Relaxed structures: P-3m1 Nd2O3(0001) on Pm-3m KMgF3(100)

6 cells of Nd2O3(0001) on 5 of KMgF3(100), with [11-20] along [010]; the film is strained by +2.8% and −1.1% in the plane and −1.1% along its normal. The learned potential PET-MAD placed the film on the substrate, for up to three pairs of terminations. DFT then relaxed up to 6 Å on each side of the interface, with the rest of the substrate held and the rest of the film rigid, and the same atoms of each slab alone.

The interface (75 F, 25 K, 25 Mg, 48 Nd and 72 O atoms), relaxed in r2SCAN+rVV10:
245
Lattice="3.95 0 0 0 19.7499 0 0 0 56" pbc="T T F"
F 1.971 1.975 6.778
F 1.971 5.925 6.778
F 1.971 9.875 6.778
F 1.971 13.825 6.778
F 1.971 17.775 6.778
K 3.949 -0.001 6.853
K 3.949 3.949 6.853
K 3.949 7.899 6.853
K 3.949 11.849 6.853
K 3.949 15.799 6.853
F 1.974 0 8.774
Mg 1.972 1.975 8.757
F 3.948 1.975 8.773
F 1.974 3.95 8.774
Mg 1.972 5.925 8.757
F 3.948 5.925 8.773
F 1.974 7.9 8.774
Mg 1.972 9.875 8.757
F 3.948 9.875 8.773
F 1.974 11.85 8.774
Mg 1.972 13.825 8.757
F 3.948 13.825 8.773
F 1.974 15.8 8.774
Mg 1.972 17.775 8.757
F 3.948 17.775 8.773
F 1.973 1.975 10.75
K 3.947 3.946 10.762
F 1.973 5.925 10.75
K 3.947 7.896 10.762
F 1.973 9.875 10.75
K 3.947 11.846 10.762
F 1.973 13.825 10.75
K 3.947 15.796 10.762
F 1.973 17.775 10.75
K 3.947 19.746 10.762
F 1.975 0 12.736
F 0 1.975 12.736
Mg 1.975 1.975 12.736
F 1.975 3.95 12.736
F 0 5.925 12.736
Mg 1.975 5.925 12.736
F 1.975 7.9 12.736
F 0 9.875 12.736
Mg 1.975 9.875 12.736
F 1.975 11.85 12.736
F 0 13.825 12.736
Mg 1.975 13.825 12.736
F 1.975 15.8 12.736
F 0 17.775 12.736
Mg 1.975 17.775 12.736
K 0 0 14.711
F 1.975 1.975 14.711
K 0 3.95 14.711
F 1.975 5.925 14.711
K 0 7.9 14.711
F 1.975 9.875 14.711
K 0 11.85 14.711
F 1.975 13.825 14.711
K 0 15.8 14.711
F 1.975 17.775 14.711
F 1.975 0 16.686
F 0 1.975 16.686
Mg 1.975 1.975 16.686
F 1.975 3.95 16.686
F 0 5.925 16.686
Mg 1.975 5.925 16.686
F 1.975 7.9 16.686
F 0 9.875 16.686
Mg 1.975 9.875 16.686
F 1.975 11.85 16.686
F 0 13.825 16.686
Mg 1.975 13.825 16.686
F 1.975 15.8 16.686
F 0 17.775 16.686
Mg 1.975 17.775 16.686
K 0 0 18.661
F 1.975 1.975 18.661
K 0 3.95 18.661
F 1.975 5.925 18.661
K 0 7.9 18.661
F 1.975 9.875 18.661
K 0 11.85 18.661
F 1.975 13.825 18.661
K 0 15.8 18.661
F 1.975 17.775 18.661
Mg 1.946 1.96 20.623
F 3.92 1.963 20.612
Mg 1.915 13.847 20.626
F 3.889 13.83 20.611
F 1.953 15.816 20.598
F 0.009 17.77 20.627
Mg 1.981 17.781 20.618
F 1.968 19.736 20.583
F 1.973 3.944 20.673
F 0.042 5.922 20.672
Mg 2.016 5.938 20.693
F 2.004 7.908 20.703
F 0.047 9.895 20.739
Mg 2.021 9.851 20.727
F 1.953 11.846 20.702
F 1.851 1.813 22.576
K 3.908 3.87 22.584
K 3.85 11.964 22.556
F 1.764 13.974 22.584
K 3.882 15.859 22.568
F 2.063 17.803 22.596
K 3.94 19.716 22.558
F 2.133 5.953 22.702
F 2.215 9.806 22.849
K 0.187 7.842 22.976
F 1.705 12.043 24.318
F 1.791 3.717 24.381
F 1.932 15.877 24.494
Mg 1.724 1.822 24.564
F 3.702 1.921 24.607
F 0.233 5.713 24.639
Mg 1.55 13.983 24.58
Mg 2.208 17.778 24.596
F 2.144 19.68 24.573
Mg 2.207 5.601 24.677
F 3.526 13.784 24.695
F 0.231 17.746 24.658
Mg 2.321 10.285 24.791
F 0.37 9.794 24.997
F 2.338 7.532 25.273
O 1.29 1.489 26.596
O 2.539 4.819 26.59
O 1.163 14.363 26.619
O 2.522 17.8 26.635
O 2.603 11.064 26.651
Nd 3.236 0.357 27.075
Nd 0.557 3.714 27.122
Nd 0.56 16.695 27.145
Nd 3.136 13.357 27.253
Nd 0.624 10.132 27.532
Nd 2.629 6.861 27.578
O 0.656 7.902 27.629
O 3.197 2.317 28.685
O 3.106 15.463 28.688
O 0.507 18.766 28.711
O 0.695 5.347 28.822
O 0.6 12.219 28.864
O 2.655 9.204 29.007
Nd 2.799 17.682 30.249
Nd 0.749 1.189 30.271
Nd 2.8 4.44 30.287
Nd 0.739 7.893 30.281
Nd 0.751 14.395 30.306
Nd 2.697 11.13 30.365
O 2.717 6.732 30.789
O 2.743 0.142 30.905
O 2.737 13.398 30.941
O 0.807 16.632 30.899
O 0.822 3.38 30.97
O 0.72 10.073 30.992
O 0.768 1.201 32.685
O 2.743 4.493 32.685
O 0.768 7.785 32.685
O 2.743 11.076 32.685
O 0.768 14.368 32.685
O 2.743 17.66 32.685
Nd 2.745 0.148 33.307
Nd 0.77 3.439 33.307
Nd 2.745 6.731 33.307
Nd 0.77 10.023 33.307
Nd 2.745 13.314 33.307
Nd 0.77 16.606 33.307
O 2.743 2.314 34.767
O 0.768 5.605 34.767
O 2.743 8.897 34.767
O 0.768 12.189 34.767
O 2.743 15.48 34.767
O 0.768 18.772 34.767
Nd 0.771 1.19 36.223
Nd 2.746 4.482 36.223
Nd 0.771 7.774 36.223
Nd 2.746 11.065 36.223
Nd 0.771 14.357 36.223
Nd 2.746 17.648 36.223
O 2.746 0.136 36.85
O 0.771 3.428 36.85
O 2.746 6.72 36.85
O 0.771 10.011 36.85
O 2.746 13.303 36.85
O 0.771 16.595 36.85
O 0.768 1.201 38.602
O 2.743 4.493 38.602
O 0.768 7.785 38.602
O 2.743 11.076 38.602
O 0.768 14.368 38.602
O 2.743 17.66 38.602
Nd 2.745 0.148 39.225
Nd 0.77 3.439 39.225
Nd 2.745 6.731 39.225
Nd 0.77 10.023 39.225
Nd 2.745 13.314 39.225
Nd 0.77 16.606 39.225
O 2.743 2.314 40.685
O 0.768 5.605 40.685
O 2.743 8.897 40.685
O 0.768 12.189 40.685
O 2.743 15.48 40.685
O 0.768 18.772 40.685
Nd 0.771 1.19 42.141
Nd 2.746 4.482 42.141
Nd 0.771 7.774 42.141
Nd 2.746 11.065 42.141
Nd 0.771 14.357 42.141
Nd 2.746 17.648 42.141
O 2.746 0.136 42.767
O 0.771 3.428 42.767
O 2.746 6.72 42.767
O 0.771 10.011 42.767
O 2.746 13.303 42.767
O 0.771 16.595 42.767
O 0.77 1.181 44.583
O 2.746 4.472 44.583
O 0.77 7.764 44.583
O 2.746 11.056 44.583
O 0.77 14.347 44.583
O 2.746 17.639 44.583
Nd 2.743 0.124 45.262
Nd 0.768 3.416 45.262
Nd 2.743 6.707 45.262
Nd 0.768 9.999 45.262
Nd 2.743 13.291 45.262
Nd 0.768 16.582 45.262
O 2.749 2.274 46.782
O 0.774 5.565 46.782
O 2.749 8.857 46.782
O 0.774 12.149 46.782
O 2.749 15.44 46.782
O 0.774 18.732 46.782
Nd 0.771 1.1 48.34
Nd 2.746 4.391 48.34
Nd 0.771 7.683 48.34
Nd 2.746 10.975 48.34
Nd 0.771 14.266 48.34
Nd 2.746 17.558 48.34
O 2.749 0.038 48.997
O 0.774 3.33 48.997
O 2.749 6.622 48.997
O 0.774 9.913 48.997
O 2.749 13.205 48.997
O 0.774 16.497 48.997

The strained slab of P-3m1 Nd2O3(0001) alone (48 Nd and 72 O atoms), relaxed in r2SCAN+rVV10:
120
Lattice="3.95 0 0 0 19.7499 0 0 0 35.84" pbc="T T F"
O 0.771 1.334 6.933
O 2.746 4.626 6.933
O 0.771 7.918 6.933
O 2.746 11.209 6.932
O 0.772 14.501 6.933
O 2.746 17.793 6.933
Nd 2.746 0.283 7.548
Nd 0.771 3.575 7.548
Nd 2.746 6.867 7.548
Nd 0.771 10.158 7.548
Nd 2.748 13.45 7.548
Nd 0.769 16.741 7.548
O 2.746 2.379 9.041
O 0.771 5.671 9.042
O 2.747 8.962 9.041
O 0.77 12.253 9.041
O 2.749 15.546 9.041
O 0.771 18.837 9.041
Nd 0.771 1.226 10.5
Nd 2.746 4.518 10.5
Nd 0.771 7.809 10.5
Nd 2.746 11.101 10.5
Nd 0.77 14.393 10.5
Nd 2.747 17.684 10.5
O 2.746 0.171 11.126
O 0.771 3.462 11.126
O 2.746 6.754 11.126
O 0.771 10.046 11.126
O 2.746 13.337 11.126
O 0.772 16.629 11.126
O 0.77 1.206 12.88
O 2.745 4.497 12.88
O 0.77 7.789 12.88
O 2.745 11.081 12.88
O 0.77 14.372 12.88
O 2.745 17.664 12.88
Nd 2.747 0.152 13.502
Nd 0.772 3.444 13.502
Nd 2.747 6.735 13.502
Nd 0.772 10.027 13.502
Nd 2.747 13.319 13.502
Nd 0.772 16.61 13.502
O 2.745 2.318 14.962
O 0.77 5.61 14.962
O 2.745 8.901 14.962
O 0.77 12.193 14.962
O 2.745 15.485 14.962
O 0.77 18.776 14.962
Nd 0.773 1.195 16.419
Nd 2.748 4.486 16.419
Nd 0.773 7.778 16.419
Nd 2.748 11.07 16.419
Nd 0.773 14.361 16.419
Nd 2.748 17.653 16.419
O 2.748 0.141 17.045
O 0.773 3.432 17.045
O 2.748 6.724 17.045
O 0.773 10.016 17.045
O 2.748 13.307 17.045
O 0.773 16.599 17.045
O 0.77 1.206 18.798
O 2.745 4.497 18.798
O 0.77 7.789 18.798
O 2.745 11.081 18.798
O 0.77 14.372 18.798
O 2.745 17.664 18.798
Nd 2.747 0.152 19.42
Nd 0.772 3.444 19.42
Nd 2.747 6.735 19.42
Nd 0.772 10.027 19.42
Nd 2.747 13.319 19.42
Nd 0.772 16.61 19.42
O 2.745 2.318 20.88
O 0.77 5.61 20.88
O 2.745 8.901 20.88
O 0.77 12.193 20.88
O 2.745 15.485 20.88
O 0.77 18.776 20.88
Nd 0.773 1.195 22.336
Nd 2.748 4.486 22.336
Nd 0.773 7.778 22.336
Nd 2.748 11.07 22.336
Nd 0.773 14.361 22.336
Nd 2.748 17.653 22.336
O 2.748 0.141 22.963
O 0.773 3.432 22.963
O 2.748 6.724 22.963
O 0.773 10.016 22.963
O 2.748 13.307 22.963
O 0.773 16.599 22.963
O 0.772 1.185 24.778
O 2.748 4.477 24.778
O 0.772 7.768 24.778
O 2.748 11.06 24.778
O 0.772 14.352 24.778
O 2.748 17.643 24.778
Nd 2.745 0.129 25.457
Nd 0.77 3.42 25.457
Nd 2.745 6.712 25.457
Nd 0.77 10.004 25.457
Nd 2.745 13.295 25.457
Nd 0.77 16.587 25.457
O 2.751 2.278 26.977
O 0.776 5.57 26.977
O 2.751 8.861 26.977
O 0.776 12.153 26.977
O 2.751 15.445 26.977
O 0.776 18.736 26.977
Nd 0.773 1.104 28.535
Nd 2.748 4.396 28.535
Nd 0.773 7.688 28.535
Nd 2.748 10.979 28.535
Nd 0.773 14.271 28.535
Nd 2.748 17.563 28.535
O 2.751 0.043 29.192
O 0.776 3.334 29.192
O 2.751 6.626 29.192
O 0.776 9.918 29.192
O 2.751 13.209 29.192
O 0.776 16.501 29.192

The interface (75 F, 25 K, 25 Mg, 48 Nd and 72 O atoms), relaxed in r2SCAN+rVV10:
245
Lattice="3.95 0 0 0 19.7499 0 0 0 56" pbc="T T F"
F 1.966 0 6.612
F 3.947 1.976 6.613
F 1.966 3.949 6.612
F 3.947 5.926 6.613
F 1.966 7.899 6.612
F 3.947 9.876 6.613
F 1.966 11.85 6.612
F 3.947 13.826 6.613
F 1.966 15.799 6.612
F 3.947 17.776 6.613
Mg 1.971 1.976 6.722
Mg 1.971 5.926 6.722
Mg 1.971 9.876 6.722
Mg 1.971 13.826 6.722
Mg 1.971 17.776 6.722
K 3.947 -0.001 8.606
K 3.947 3.949 8.606
K 3.947 7.899 8.606
K 3.947 11.849 8.606
K 3.947 15.799 8.606
F 1.974 1.975 8.661
F 1.974 5.925 8.661
F 1.974 9.875 8.661
F 1.974 13.825 8.661
F 1.974 17.775 8.661
F 1.971 0.001 10.634
Mg 1.976 1.976 10.642
F 3.948 1.974 10.633
F 1.971 3.95 10.634
Mg 1.976 5.926 10.642
F 3.948 5.925 10.633
F 1.971 7.901 10.634
Mg 1.976 9.876 10.642
F 3.948 9.874 10.633
F 1.971 11.851 10.634
Mg 1.976 13.826 10.642
F 3.948 13.825 10.633
F 1.971 15.8 10.634
Mg 1.976 17.776 10.642
F 3.948 17.774 10.633
K 0 0 12.622
F 1.975 1.975 12.622
K 0 3.95 12.622
F 1.975 5.925 12.622
K 0 7.9 12.622
F 1.975 9.875 12.622
K 0 11.85 12.622
F 1.975 13.825 12.622
K 0 15.8 12.622
F 1.975 17.775 12.622
F 1.975 0 14.597
F 0 1.975 14.597
Mg 1.975 1.975 14.597
F 1.975 3.95 14.597
F 0 5.925 14.597
Mg 1.975 5.925 14.597
F 1.975 7.9 14.597
F 0 9.875 14.597
Mg 1.975 9.875 14.597
F 1.975 11.85 14.597
F 0 13.825 14.597
Mg 1.975 13.825 14.597
F 1.975 15.8 14.597
F 0 17.775 14.597
Mg 1.975 17.775 14.597
K 0 0 16.572
F 1.975 1.975 16.572
K 0 3.95 16.572
F 1.975 5.925 16.572
K 0 7.9 16.572
F 1.975 9.875 16.572
K 0 11.85 16.572
F 1.975 13.825 16.572
K 0 15.8 16.572
F 1.975 17.775 16.572
F 1.975 0 18.547
F 0 1.975 18.547
Mg 1.975 1.975 18.547
F 1.975 3.95 18.547
F 0 5.925 18.547
Mg 1.975 5.925 18.547
F 1.975 7.9 18.547
F 0 9.875 18.547
Mg 1.975 9.875 18.547
F 1.975 11.85 18.547
F 0 13.825 18.547
Mg 1.975 13.825 18.547
F 1.975 15.8 18.547
F 0 17.775 18.547
Mg 1.975 17.775 18.547
K 0.01 -0.001 20.52
F 1.987 1.995 20.527
K 0.002 3.952 20.508
F 1.966 5.934 20.538
K 0.007 7.9 20.509
F 1.997 9.864 20.542
K 3.945 11.851 20.529
K 3.94 15.789 20.542
F 1.984 17.759 20.531
F 1.944 13.813 20.551
F 1.985 0.026 22.475
F 0.024 1.996 22.483
Mg 1.998 1.996 22.522
F 1.985 3.977 22.483
Mg 1.96 5.929 22.541
F 3.933 5.93 22.521
F 1.99 7.886 22.496
F 0.045 9.859 22.518
Mg 2.017 9.851 22.549
F 1.96 11.811 22.522
F 3.888 13.81 22.52
F 0.018 17.769 22.469
Mg 1.992 17.78 22.522
Mg 1.916 13.8 22.569
F 1.966 15.779 22.568
K 0.063 3.953 24.334
K 0.024 7.883 24.335
K 3.898 0.031 24.366
K 3.87 11.823 24.395
F 2.048 2.087 24.507
K 0.073 15.837 24.47
F 2.043 17.855 24.463
F 1.844 5.951 24.603
F 2.191 9.742 24.586
F 1.742 13.661 24.555
O 3.255 7.395 26.837
O 0.804 10.791 26.84
O 0.896 3.965 26.872
O 3.201 14.054 26.929
O 3.121 0.622 26.963
O 1.019 17.139 27.106
Nd 1.314 6.251 27.318
Nd 2.76 9.664 27.333
Nd 1.23 12.997 27.448
Nd 2.834 2.888 27.477
Nd 1.156 19.372 27.662
Nd 2.998 16.161 27.781
O 2.808 5.05 28.944
O 1.325 8.398 28.936
O 1.185 1.753 29.033
O 2.782 11.692 28.98
O 1.159 14.914 29.094
O 3.003 18.273 29.13
Nd 2.999 7.225 30.429
Nd 3.043 0.656 30.518
Nd 1.075 3.951 30.463
Nd 1.098 10.482 30.452
Nd 3.008 13.74 30.505
Nd 1.069 17.096 30.55
O 3.04 2.894 31.108
O 1.04 6.176 31.092
O 3.059 9.445 31.107
O 1.033 12.709 31.14
O 3.047 16.018 31.104
O 1.07 19.336 31.133
O 3.035 0.611 32.87
O 1.06 3.902 32.87
O 3.035 7.194 32.87
O 1.06 10.486 32.87
O 3.035 13.777 32.87
O 1.06 17.069 32.87
Nd 3.037 2.849 33.492
Nd 1.062 6.14 33.492
Nd 3.037 9.432 33.492
Nd 1.062 12.724 33.492
Nd 3.037 16.015 33.492
Nd 1.062 19.307 33.492
O 1.06 1.723 34.952
O 3.035 5.015 34.952
O 1.06 8.306 34.952
O 3.035 11.598 34.952
O 1.06 14.89 34.952
O 3.035 18.181 34.952
Nd 3.038 0.6 36.408
Nd 1.063 3.891 36.408
Nd 3.038 7.183 36.408
Nd 1.063 10.474 36.408
Nd 3.038 13.766 36.408
Nd 1.063 17.058 36.408
O 3.038 2.837 37.035
O 1.063 6.129 37.035
O 3.038 9.421 37.035
O 1.063 12.712 37.035
O 3.038 16.004 37.035
O 1.063 19.296 37.035
O 3.035 0.611 38.787
O 1.06 3.902 38.787
O 3.035 7.194 38.787
O 1.06 10.486 38.787
O 3.035 13.777 38.787
O 1.06 17.069 38.787
Nd 3.037 2.849 39.41
Nd 1.062 6.14 39.41
Nd 3.037 9.432 39.41
Nd 1.062 12.724 39.41
Nd 3.037 16.015 39.41
Nd 1.062 19.307 39.41
O 1.06 1.723 40.87
O 3.035 5.015 40.87
O 1.06 8.306 40.87
O 3.035 11.598 40.87
O 1.06 14.89 40.87
O 3.035 18.181 40.87
Nd 3.038 0.6 42.326
Nd 1.063 3.891 42.326
Nd 3.038 7.183 42.326
Nd 1.063 10.474 42.326
Nd 3.038 13.766 42.326
Nd 1.063 17.058 42.326
O 3.038 2.837 42.952
O 1.063 6.129 42.952
O 3.038 9.421 42.952
O 1.063 12.712 42.952
O 3.038 16.004 42.952
O 1.063 19.296 42.952
O 3.038 0.59 44.768
O 1.062 3.882 44.768
O 3.038 7.173 44.768
O 1.062 10.465 44.768
O 3.038 13.757 44.768
O 1.062 17.048 44.768
Nd 3.035 2.825 45.446
Nd 1.06 6.117 45.446
Nd 3.035 9.408 45.446
Nd 1.06 12.7 45.446
Nd 3.035 15.992 45.446
Nd 1.06 19.283 45.446
O 1.066 1.683 46.967
O 3.041 4.974 46.967
O 1.066 8.266 46.967
O 3.041 11.558 46.967
O 1.066 14.85 46.967
O 3.041 18.141 46.967
Nd 3.038 0.509 48.525
Nd 1.063 3.801 48.525
Nd 3.038 7.092 48.525
Nd 1.063 10.384 48.525
Nd 3.038 13.676 48.525
Nd 1.063 16.967 48.525
O 3.041 2.739 49.182
O 1.066 6.031 49.182
O 3.041 9.322 49.182
O 1.066 12.614 49.182
O 3.041 15.906 49.182
O 1.066 19.197 49.182
